Relaxed structures from a DFT study of Ge on W's site at the 1/2⟨111⟩ edge dislocation in W (Im-3m)

They can include metastable forms and reference structures, such as a clean host or a free molecule. Learned potentials proposed many of the starting structures, and made any amorphous part.

The defect in the dipole's cell (GeW608), relaxed in PBEsol with the first 430 atoms held:
609
Lattice="39.8148 0 0 0.4843 31.2347 -2.5757 0 0 7.7272" pbc="T T T"
W 19.298 15.622 -1.289
W 0.711 15.689 -1.291
W 3.355 15.82 -1.294
W 16.659 15.759 -1.286
W 6.01 15.929 -1.294
W 14.012 15.882 -1.284
W 8.679 15.984 -1.291
W 11.351 15.967 -1.287
W 0.592 20.234 -1.29
W 3.272 20.339 -1.292
W 16.762 20.297 -1.286
W 5.967 20.417 -1.292
W 11.377 20.444 -1.288
W 14.076 20.389 -1.286
W 8.672 20.455 -1.29
W 3.152 24.807 -1.289
W 16.925 24.777 -1.291
W 5.909 24.88 -1.291
W 8.663 24.918 -1.29
W 11.415 24.911 -1.289
W 14.168 24.861 -1.289
W 40.011 29.091 -1.287
W 3.028 29.21 -1.289
W 17.08 29.177 -1.29
W 5.849 29.31 -1.29
W 14.257 29.289 -1.29
W 8.653 29.368 -1.291
W 11.45 29.361 -1.29
W 5.374 9.097 -0.057
W 7.901 9.272 -0.063
W 0.574 0.068 -0.001
W 17.627 0.074 -0.002
W 3.426 0.197 -0.001
W 14.772 0.211 -0.003
W 6.273 0.311 -0.003
W 11.928 0.324 0
W 9.102 0.365 -0.002
W 26.237 4.12 -0.001
W 29.012 4.095 0
W 31.789 4.123 0.001
W 23.455 4.192 0
W 34.573 4.195 0
W 20.657 4.295 0.002
W 37.372 4.295 -0.003
W 0.37 4.408 -0.006
W 17.84 4.415 0.005
W 3.21 4.536 -0.01
W 14.991 4.553 0.006
W 6.105 4.687 -0.01
W 12.079 4.715 -0.001
W 9.093 4.819 0
W 23.569 8.638 -0.002
W 26.292 8.576 -0.002
W 29.019 8.553 -0.001
W 31.748 8.574 0.001
W 34.474 8.634 0.002
W 20.855 8.729 0.001
W 37.193 8.722 -0.002
W 18.154 8.838 0.008
W 39.901 8.827 -0.008
W 2.76 8.949 -0.023
W 15.489 8.968 0.026
W 10.375 9.293 0.041
W 29.024 13.022 -0.001
W 31.713 13.048 0.002
W 23.664 13.137 -0.005
W 26.338 13.055 -0.004
W 34.39 13.124 0.003
W 37.052 13.234 0.002
W 21.007 13.252 -0.003
W 18.364 13.384 -0.001
W 39.701 13.363 0
W 2.523 13.502 -0.004
W 15.731 13.528 0.002
W 5.157 13.643 -0.005
W 7.801 13.742 -0.004
W 13.098 13.666 0.002
W 10.452 13.753 0
W 18.472 17.949 0.001
W 39.592 17.923 -0.003
W 2.43 18.047 -0.005
W 5.097 18.148 -0.005
W 15.82 18.071 0.002
W 7.779 18.21 -0.003
W 10.468 18.217 0
W 13.151 18.166 0.002
W 18.644 22.481 -0.005
W 2.308 22.552 -0.002
W 5.031 22.632 -0.004
W 15.933 22.578 -0.001
W 7.758 22.681 -0.003
W 10.486 22.687 -0.001
W 13.212 22.651 0
W 18.875 26.91 -0.005
W 2.158 26.983 0
W 16.072 27.02 -0.002
W 4.952 27.076 -0.002
W 7.733 27.134 -0.003
W 10.508 27.145 -0.002
W 13.285 27.104 -0.001
W 38.972 31.217 -0.001
W 12.895 9.13 0.063
W 7.845 6.914 1.249
W 22.458 2.027 1.288
W 36.509 2.071 1.286
W 19.623 2.152 1.289
W 39.346 2.193 1.285
W 2.385 2.325 1.284
W 16.77 2.29 1.288
W 13.895 2.44 1.286
W 5.261 2.468 1.286
W 8.141 2.579 1.282
W 11.014 2.568 1.288
W 28.098 6.325 1.287
W 30.85 6.332 1.288
W 22.591 6.436 1.289
W 25.346 6.362 1.287
W 33.605 6.383 1.288
W 19.829 6.534 1.292
W 36.365 6.465 1.286
W 17.058 6.646 1.3
W 39.13 6.564 1.281
W 2.091 6.674 1.271
W 4.908 6.789 1.259
W 14.248 6.765 1.31
W 11.331 6.902 1.325
W 25.418 10.831 1.284
W 28.12 10.79 1.286
W 30.826 10.796 1.288
W 33.528 10.847 1.29
W 22.728 10.913 1.284
W 36.219 10.936 1.29
W 20.054 11.022 1.287
W 38.894 11.047 1.287
W 17.401 11.149 1.293
W 1.731 11.175 1.279
W 4.355 11.326 1.27
W 14.775 11.3 1.302
W 6.958 11.479 1.267
W 9.565 11.543 1.288
W 12.173 11.461 1.306
W 22.818 15.442 1.283
W 36.124 15.464 1.291
W 20.178 15.576 1.285
W 38.766 15.598 1.287
W 1.592 15.734 1.284
W 17.539 15.714 1.289
W 14.896 15.844 1.292
W 4.239 15.86 1.281
W 12.24 15.945 1.29
W 6.899 15.955 1.283
W 9.57 15.986 1.287
W 1.483 20.271 1.284
W 17.653 20.261 1.288
W 4.169 20.369 1.283
W 6.868 20.435 1.285
W 12.278 20.431 1.289
W 14.973 20.361 1.29
W 9.574 20.457 1.287
W 1.309 24.746 1.289
W 17.845 24.745 1.283
W 4.072 24.835 1.286
W 15.086 24.836 1.286
W 6.828 24.898 1.285
W 9.58 24.921 1.286
W 12.332 24.899 1.287
W 1.141 29.131 1.288
W 18.025 29.135 1.285
W 3.97 29.246 1.286
W 6.786 29.336 1.285
W 12.383 29.343 1.285
W 15.196 29.255 1.286
W 9.586 29.374 1.285
W 3.644 8.994 2.544
W 6.228 9.16 2.504
W 8.746 9.3 2.54
W 18.579 0.028 2.575
W 1.525 0.112 2.575
W 4.377 0.238 2.574
W 15.724 0.166 2.573
W 7.218 0.338 2.571
W 12.874 0.291 2.574
W 10.042 0.362 2.574
W 27.163 4.106 2.575
W 29.937 4.099 2.576
W 32.716 4.143 2.576
W 24.384 4.164 2.575
W 35.505 4.226 2.575
W 21.591 4.258 2.577
W 38.308 4.331 2.572
W 1.313 4.449 2.568
W 18.781 4.373 2.579
W 15.946 4.505 2.583
W 4.167 4.583 2.566
W 7.089 4.737 2.574
W 13.058 4.661 2.581
W 10.076 4.81 2.566
W 24.476 8.614 2.573
W 27.2 8.563 2.574
W 29.928 8.555 2.576
W 32.656 8.59 2.577
W 21.758 8.696 2.575
W 35.381 8.661 2.577
W 19.052 8.8 2.581
W 38.098 8.755 2.572
W 0.982 8.865 2.564
W 16.375 8.921 2.593
W 13.754 9.07 2.625
W 11.222 9.255 2.642
W 27.232 13.038 2.573
W 29.921 13.024 2.576
W 24.554 13.105 2.571
W 32.607 13.068 2.578
W 21.891 13.211 2.572
W 35.28 13.158 2.579
W 19.244 13.339 2.574
W 37.936 13.276 2.577
W 0.766 13.408 2.574
W 16.608 13.479 2.577
W 3.401 13.55 2.571
W 13.976 13.623 2.578
W 6.037 13.683 2.571
W 11.336 13.732 2.577
W 8.685 13.758 2.573
W 19.353 17.905 2.576
W 0.66 17.966 2.572
W 16.705 18.033 2.577
W 3.317 18.084 2.57
W 14.043 18.138 2.578
W 5.99 18.174 2.571
W 8.675 18.219 2.573
W 11.364 18.205 2.576
W 0.498 22.487 2.577
W 16.838 22.548 2.574
W 3.215 22.581 2.572
W 14.12 22.63 2.576
W 5.939 22.653 2.572
W 8.667 22.688 2.573
W 11.395 22.68 2.575
W 3.09 27.016 2.574
W 17.005 26.986 2.572
W 5.88 27.1 2.573
W 8.658 27.144 2.573
W 11.433 27.137 2.574
W 14.212 27.08 2.574
W 20.015 31.216 2.575
W 3.022 6.712 3.841
W 5.87 6.835 3.829
W 5.223 11.382 3.842
W 7.826 11.514 3.846
W 20.57 2.109 3.864
W 37.454 2.111 3.861
W 0.48 2.236 3.86
W 17.724 2.243 3.864
W 3.342 2.372 3.86
W 14.856 2.39 3.862
W 6.223 2.512 3.862
W 11.973 2.532 3.86
W 9.099 2.584 3.859
W 26.263 6.345 3.862
W 29.015 6.322 3.863
W 31.768 6.345 3.864
W 23.51 6.408 3.863
W 34.524 6.407 3.863
W 20.75 6.499 3.866
W 37.286 6.497 3.86
W 0.238 6.599 3.854
W 17.984 6.607 3.872
W 15.193 6.724 3.884
W 8.96 6.919 3.85
W 12.319 6.864 3.899
W 26.318 10.813 3.861
W 29.022 10.786 3.862
W 31.728 10.808 3.864
W 23.624 10.882 3.859
W 34.427 10.874 3.866
W 20.943 10.983 3.861
W 37.113 10.971 3.865
W 18.283 11.105 3.866
W 39.78 11.088 3.86
W 2.609 11.222 3.852
W 15.648 11.246 3.874
W 13.041 11.413 3.883
W 10.437 11.53 3.874
W 21.058 15.53 3.86
W 37.005 15.508 3.865
W 39.646 15.643 3.862
W 18.419 15.668 3.863
W 2.473 15.778 3.858
W 15.778 15.802 3.867
W 5.124 15.897 3.857
W 13.127 15.916 3.867
W 7.788 15.974 3.86
W 10.46 15.981 3.864
W 18.542 20.222 3.863
W 2.377 20.306 3.859
W 15.868 20.331 3.865
W 5.068 20.395 3.859
W 7.77 20.447 3.861
W 13.178 20.412 3.865
W 10.476 20.453 3.863
W 2.231 24.778 3.863
W 16.005 24.808 3.861
W 4.99 24.859 3.861
W 7.746 24.911 3.861
W 10.498 24.919 3.862
W 13.25 24.882 3.862
W 18.971 29.092 3.86
W 2.086 29.171 3.863
W 16.137 29.217 3.861
W 4.91 29.28 3.861
W 13.319 29.319 3.861
W 7.72 29.356 3.861
W 10.518 29.371 3.861
W 16.676 0.12 5.149
W 5.325 0.277 5.149
W 13.822 0.253 5.149
W 8.161 0.356 5.148
W 36.438 4.259 5.149
W 39.246 4.369 5.146
W 2.259 4.491 5.142
W 5.133 4.634 5.141
W 11.078 4.768 5.137
W 25.384 8.593 5.149
W 39.001 8.79 5.146
W 1.873 8.905 5.135
W 4.513 9.043 5.108
W 7.064 9.223 5.073
W 28.128 13.027 5.149
W 25.445 13.078 5.147
W 22.777 13.173 5.147
W 20.125 13.295 5.148
W 1.645 13.455 5.149
W 4.278 13.598 5.146
W 6.918 13.717 5.147
W 38.711 17.879 5.149
W 1.544 18.008 5.147
W 4.206 18.118 5.146
W 6.884 18.195 5.147
W 17.742 22.515 5.148
W 4.122 22.608 5.147
W 6.848 22.669 5.148
W 17.939 26.949 5.147
W 6.806 27.119 5.148
W 9.583 27.148 5.149
W 15.141 27.052 5.149
W 39.438 0.025 5.15
W 2.475 0.155 5.151
W 10.984 0.347 5.151
W 25.311 4.14 5.151
W 28.088 4.098 5.151
W 30.863 4.108 5.152
W 22.524 4.224 5.152
W 33.644 4.167 5.151
W 19.72 4.334 5.154
W 16.896 4.459 5.158
W 14.028 4.606 5.156
W 8.095 4.783 5.159
W 28.11 8.556 5.15
W 30.838 8.562 5.152
W 33.565 8.611 5.153
W 22.663 8.666 5.15
W 36.287 8.69 5.151
W 19.952 8.763 5.154
W 17.263 8.878 5.163
W 14.616 9.017 5.187
W 12.057 9.2 5.225
W 9.556 9.3 5.156
W 30.817 13.033 5.152
W 33.499 13.094 5.154
W 36.167 13.195 5.154
W 38.819 13.319 5.152
W 17.486 13.431 5.151
W 14.854 13.577 5.154
W 12.218 13.703 5.154
W 9.568 13.762 5.15
W 20.233 17.86 5.15
W 17.589 17.992 5.153
W 14.932 18.106 5.154
W 9.572 18.221 5.15
W 12.259 18.189 5.153
W 1.403 22.52 5.151
W 15.027 22.606 5.151
W 9.577 22.69 5.15
W 12.304 22.668 5.151
W 1.223 26.947 5.152
W 4.022 27.047 5.15
W 12.358 27.123 5.15
W 20.968 31.17 5.151
W 35.567 2.032 6.438
W 21.515 2.067 6.44
W 18.675 2.197 6.44
W 38.399 2.151 6.436
W 1.431 2.28 6.436
W 15.814 2.339 6.439
W 4.301 2.42 6.437
W 12.933 2.49 6.436
W 7.182 2.55 6.436
W 10.057 2.582 6.439
W 27.181 6.332 6.438
W 29.933 6.325 6.439
W 24.428 6.383 6.439
W 32.686 6.362 6.44
W 35.444 6.435 6.438
W 21.671 6.467 6.441
W 38.208 6.53 6.435
W 1.163 6.636 6.426
W 18.907 6.569 6.446
W 3.961 6.749 6.413
W 6.849 6.882 6.393
W 27.219 10.799 6.437
W 29.924 10.788 6.439
W 32.629 10.825 6.441
W 21.835 10.947 6.436
W 24.52 10.855 6.435
W 35.324 10.903 6.442
W 38.005 11.008 6.439
W 0.849 11.131 6.433
W 19.167 11.063 6.44
W 16.523 11.196 6.447
W 3.483 11.273 6.424
W 6.089 11.435 6.417
W 8.694 11.537 6.429
W 21.938 15.485 6.435
W 37.886 15.553 6.44
W 16.128 6.685 6.456
W 13.293 6.811 6.466
W 10.273 6.922 6.451
W 13.906 11.357 6.457
W 11.304 11.501 6.455
W 29.904 19.72 -1.279
W 27.305 19.766 -1.299
W 32.512 19.805 -1.27
W 24.695 19.892 -1.304
W 22.074 20.046 -1.295
W 35.121 19.962 -1.278
W 37.752 20.109 -1.286
W 19.429 20.18 -1.289
W 28.204 24.307 -1.303
W 31.778 24.341 -1.257
W 25.273 24.434 -1.314
W 34.643 24.488 -1.274
W 22.454 24.557 -1.303
W 37.437 24.605 -1.277
W 0.389 24.713 -1.286
W 19.686 24.674 -1.296
W 28.53 28.649 -1.294
W 31.407 28.675 -1.285
W 25.657 28.755 -1.286
W 34.29 28.817 -1.289
W 22.773 28.91 -1.29
W 19.918 29.049 -1.291
W 37.162 28.962 -1.287
W 26.543 22.059 -0.055
W 26.384 17.548 -0.004
W 29.03 17.493 0
W 31.678 17.528 0.002
W 34.318 17.64 0.001
W 23.744 17.667 -0.003
W 21.112 17.812 -0.001
W 36.954 17.783 0
W 29.057 22.027 0.017
W 31.571 21.987 0.048
W 23.976 22.224 -0.029
W 34.109 22.184 0.032
W 36.734 22.333 0.012
W 21.33 22.365 -0.011
W 39.415 22.451 0.002
W 27.467 26.48 0.011
W 30.509 26.45 -0.029
W 24.544 26.648 -0.008
W 33.467 26.601 0.007
W 36.337 26.749 0.005
W 21.693 26.786 -0.007
W 39.165 26.874 0.002
W 27.611 30.893 -0.001
W 30.431 30.875 0.002
W 24.77 30.993 0.001
W 33.264 30.958 -0.001
W 21.918 31.126 0.001
W 36.117 31.086 -0.003
W 25.278 1.924 1.288
W 28.079 1.87 1.289
W 30.873 1.884 1.288
W 33.683 1.96 1.288
W 25.471 15.331 1.283
W 28.137 15.266 1.285
W 30.806 15.272 1.29
W 33.471 15.345 1.292
W 28.17 19.738 1.271
W 30.773 19.745 1.306
W 25.559 19.831 1.269
W 33.385 19.845 1.306
W 22.95 19.996 1.278
W 35.996 20.012 1.296
W 20.313 20.137 1.285
W 38.635 20.151 1.289
W 26.202 24.376 1.26
Ge 29.509 24.358 1.282
W 32.769 24.384 1.315
W 23.392 24.519 1.269
W 35.575 24.527 1.304
W 20.605 24.636 1.28
W 38.362 24.643 1.293
W 29.489 28.64 1.289
W 26.608 28.719 1.287
W 32.372 28.725 1.288
W 23.73 28.861 1.287
W 35.251 28.867 1.287
W 20.867 29.003 1.286
W 38.114 29.006 1.288
W 27.372 21.977 2.531
W 24.838 22.171 2.54
W 27.265 17.52 2.573
W 29.913 17.495 2.576
W 24.624 17.624 2.573
W 32.559 17.56 2.579
W 35.199 17.685 2.577
W 21.99 17.764 2.574
W 37.833 17.831 2.575
W 29.883 22.03 2.568
W 32.401 22.071 2.63
W 34.973 22.237 2.601
W 22.218 22.321 2.561
W 19.543 22.442 2.57
W 37.624 22.376 2.583
W 28.469 26.443 2.604
W 31.509 26.485 2.566
W 25.508 26.593 2.568
W 22.638 26.742 2.569
W 34.432 26.656 2.583
W 37.282 26.792 2.579
W 19.81 26.872 2.571
W 40.103 26.912 2.577
W 28.552 30.873 2.574
W 31.372 30.896 2.577
W 25.721 30.953 2.577
W 34.215 30.999 2.575
W 22.869 31.082 2.577
W 37.068 31.129 2.573
W 26.431 19.792 3.846
W 27.193 24.333 3.835
W 24.325 24.479 3.848
W 21.529 24.598 3.85
W 26.212 1.9 3.864
W 29.01 1.867 3.864
W 31.808 1.903 3.863
W 23.4 1.991 3.863
W 34.622 1.994 3.864
W 26.359 15.304 3.859
W 29.027 15.262 3.863
W 31.696 15.289 3.866
W 23.702 15.401 3.859
W 34.357 15.381 3.868
W 29.04 19.718 3.857
W 31.638 19.776 3.876
W 23.823 19.946 3.852
W 34.25 19.907 3.878
W 21.195 20.093 3.859
W 36.873 20.062 3.869
W 39.521 20.193 3.862
W 30.777 24.309 3.88
W 33.697 24.443 3.888
W 36.512 24.566 3.876
W 18.764 24.709 3.859
W 39.282 24.679 3.868
W 27.573 28.669 3.861
W 30.449 28.651 3.87
W 24.691 28.81 3.864
W 33.323 28.761 3.861
W 36.208 28.916 3.864
W 21.82 28.957 3.862
W 39.063 29.049 3.864
W 28.146 17.502 5.149
W 25.503 17.585 5.15
W 22.868 17.717 5.148
W 28.227 21.959 5.111
W 25.701 22.115 5.107
W 23.103 22.275 5.131
W 20.439 22.404 5.143
W 26.487 26.533 5.148
W 23.589 26.697 5.145
W 20.75 26.83 5.145
W 35.165 31.041 5.149
W 38.021 31.173 5.15
W 30.797 17.508 5.154
W 33.439 17.599 5.152
W 36.075 17.736 5.153
W 30.713 21.967 5.199
W 33.243 22.129 5.194
W 35.848 22.288 5.168
W 38.516 22.414 5.157
W 29.489 26.393 5.15
W 32.489 26.54 5.156
W 35.386 26.704 5.156
W 38.225 26.834 5.155
W 26.665 30.921 5.152
W 29.491 30.865 5.151
W 32.319 30.925 5.151
W 23.821 31.036 5.153
W 27.146 1.881 6.44
W 29.941 1.871 6.439
W 32.743 1.928 6.439
W 24.338 1.956 6.439
W 27.247 15.28 6.436
W 29.917 15.264 6.439
W 32.584 15.316 6.443
W 24.586 15.364 6.434
W 35.24 15.42 6.443
